Relaxed structures: Im-3m Fe(100) on Pm-3m TmIn3(100)

5 cells of Fe(100) on 2 of TmIn3(100), with [012] along [011]; the film is strained by +0.9% and +0.9% in the plane and −1.0% along its normal. The learned potential PET-MAD placed the film on the substrate, for up to three pairs of terminations. DFT then relaxed up to 6 Å on each side of the interface, with the rest of the substrate held and the rest of the film rigid, and the same atoms of each slab alone.

The interface (Fe45In18Tm6), relaxed in r2SCAN+rVV10:
69
Lattice="4.5543 4.5543 0 -4.5543 4.5543 0 0 0 38.4" pbc="T T F"
In 2.273 2.277 6.731
In 2.273 6.831 6.731
Tm -0.005 4.555 6.873
Tm 4.549 4.555 6.873
In -0.005 2.279 9.108
In -2.283 4.554 9.111
In 2.272 4.554 9.111
In -0.005 6.833 9.108
Tm 0 0 11.447
In -2.277 2.277 11.447
In 2.277 2.277 11.447
Tm 0 4.554 11.447
In 0.053 2.309 13.729
In -2.245 4.502 13.729
In 2.247 4.607 13.729
In -0.052 6.8 13.729
In -2.276 2.277 15.862
In 2.277 2.278 15.864
Tm -4.553 4.554 15.925
Tm 0.001 4.556 16.258
In -0.779 1.977 18.381
In 2.581 3.77 18.385
In -2.572 5.337 18.384
In 0.787 7.131 18.383
Fe -4.55 4.555 20.244
Fe 0.881 2.885 20.261
Fe -1.663 3.672 20.261
Fe 1.672 5.435 20.261
Fe -0.874 6.221 20.261
Fe -0.904 1.806 21.617
Fe 2.752 3.644 21.616
Fe -2.742 5.463 21.616
Fe 0.914 7.301 21.617
Fe 0.005 4.554 21.749
Fe 0.931 2.721 23.07
Fe -1.828 3.628 23.07
Fe -4.549 4.553 23.051
Fe 1.838 5.479 23.07
Fe -0.92 6.386 23.07
Fe -0.902 1.823 24.485
Fe 2.736 3.646 24.485
Fe 0.005 4.553 24.496
Fe -2.726 5.461 24.485
Fe 0.912 7.284 24.485
Fe 0.916 2.732 25.894
Fe -1.817 3.643 25.894
Fe -4.549 4.553 25.894
Fe 1.827 5.464 25.894
Fe -0.906 6.375 25.894
Fe -0.906 1.821 27.308
Fe 2.738 3.643 27.308
Fe 0.005 4.553 27.308
Fe -2.727 5.464 27.308
Fe 0.916 7.286 27.308
Fe 0.916 2.732 28.721
Fe -1.817 3.643 28.721
Fe -4.549 4.553 28.721
Fe 1.827 5.464 28.721
Fe -0.906 6.375 28.721
Fe -0.906 1.821 30.135
Fe 2.738 3.643 30.135
Fe 0.005 4.553 30.135
Fe -2.727 5.464 30.135
Fe 0.916 7.286 30.135
Fe 0.916 2.732 31.548
Fe -1.817 3.643 31.548
Fe -4.549 4.553 31.548
Fe 1.827 5.464 31.548
Fe -0.906 6.375 31.548

The strained slab of Im-3m Fe(100) alone (Fe45), relaxed in r2SCAN+rVV10:
45
Lattice="4.5543 4.5543 0 -4.5543 4.5543 0 0 0 25.6" pbc="T T F"
Fe 0.919 2.732 7.205
Fe -1.814 3.643 7.205
Fe -4.546 4.554 7.205
Fe 1.829 5.465 7.205
Fe -0.903 6.375 7.205
Fe -0.903 1.821 8.537
Fe 2.74 3.643 8.537
Fe 0.008 4.554 8.537
Fe -2.725 5.465 8.537
Fe 0.919 7.286 8.537
Fe 0.919 2.732 9.974
Fe -1.814 3.643 9.974
Fe -4.546 4.554 9.974
Fe 1.829 5.465 9.974
Fe -0.903 6.375 9.974
Fe -0.903 1.821 11.393
Fe 2.74 3.643 11.393
Fe 0.008 4.554 11.393
Fe -2.725 5.465 11.393
Fe 0.919 7.286 11.393
Fe 0.919 2.732 12.8
Fe -1.814 3.643 12.8
Fe -4.546 4.554 12.8
Fe 1.829 5.465 12.8
Fe -0.903 6.375 12.8
Fe -0.903 1.821 14.213
Fe 2.74 3.643 14.213
Fe 0.008 4.554 14.213
Fe -2.725 5.465 14.213
Fe 0.919 7.286 14.213
Fe 0.919 2.732 15.627
Fe -1.814 3.643 15.627
Fe -4.546 4.554 15.627
Fe 1.829 5.465 15.627
Fe -0.903 6.375 15.627
Fe -0.903 1.821 17.041
Fe 2.74 3.643 17.041
Fe 0.008 4.554 17.041
Fe -2.725 5.465 17.041
Fe 0.919 7.286 17.041
Fe 0.919 2.732 18.454
Fe -1.814 3.643 18.454
Fe -4.546 4.554 18.454
Fe 1.829 5.465 18.454
Fe -0.903 6.375 18.454

The interface (Fe45In18Tm6), relaxed in r2SCAN+rVV10:
69
Lattice="4.5543 4.5543 0 -4.5543 4.5543 0 0 0 40.32" pbc="T T F"
In 0.006 2.274 7.457
In -2.274 4.551 7.456
In 2.28 4.551 7.456
In 0.006 6.828 7.457
In -2.277 2.278 9.805
In 2.277 2.278 9.805
Tm 0 4.553 9.945
Tm 0 9.107 9.945
In 0 2.277 12.21
In -2.277 4.554 12.21
In 2.277 4.554 12.21
In 0 6.831 12.21
Tm 0.01 0.037 14.458
In 2.28 2.285 14.497
Tm -0.011 4.518 14.457
In 2.274 6.824 14.498
In -0.001 6.832 16.57
In 0.002 2.278 16.821
In -2.276 4.556 16.817
In 2.275 4.556 16.779
Tm 0.05 5.052 19.006
Tm -0.055 8.621 18.995
In 1.689 2.125 19.433
In -1.681 2.43 19.424
Fe -2.287 4.543 21.175
Fe 1.194 6.276 21.335
Fe -1.166 7.386 21.329
Fe -0.478 0.875 21.386
Fe 0.5 3.686 21.387
Fe 1.417 1.819 22.687
Fe -1.397 2.736 22.69
Fe 2.289 4.553 22.744
Fe -0.499 5.43 22.725
Fe 0.514 8.233 22.73
Fe -0.44 0.937 24.128
Fe 0.46 3.619 24.127
Fe -2.267 4.555 24.142
Fe 1.367 6.375 24.135
Fe -1.348 7.286 24.136
Fe 1.382 1.824 25.549
Fe -1.364 2.731 25.548
Fe 2.287 4.554 25.547
Fe -0.446 5.463 25.551
Fe 0.465 8.2 25.551
Fe -0.446 0.911 26.956
Fe 0.465 3.643 26.956
Fe -2.268 4.554 26.956
Fe 1.376 6.376 26.956
Fe -1.357 7.287 26.956
Fe 1.376 1.822 28.369
Fe -1.357 2.732 28.369
Fe 2.287 4.554 28.369
Fe -0.446 5.465 28.369
Fe 0.465 8.198 28.369
Fe -0.446 0.911 29.783
Fe 0.465 3.643 29.783
Fe -2.268 4.554 29.783
Fe 1.376 6.376 29.783
Fe -1.357 7.287 29.783
Fe 1.376 1.822 31.196
Fe -1.357 2.732 31.196
Fe 2.287 4.554 31.196
Fe -0.446 5.465 31.196
Fe 0.465 8.198 31.196
Fe -0.446 0.911 32.61
Fe 0.465 3.643 32.61
Fe -2.268 4.554 32.61
Fe 1.376 6.376 32.61
Fe -1.357 7.287 32.61
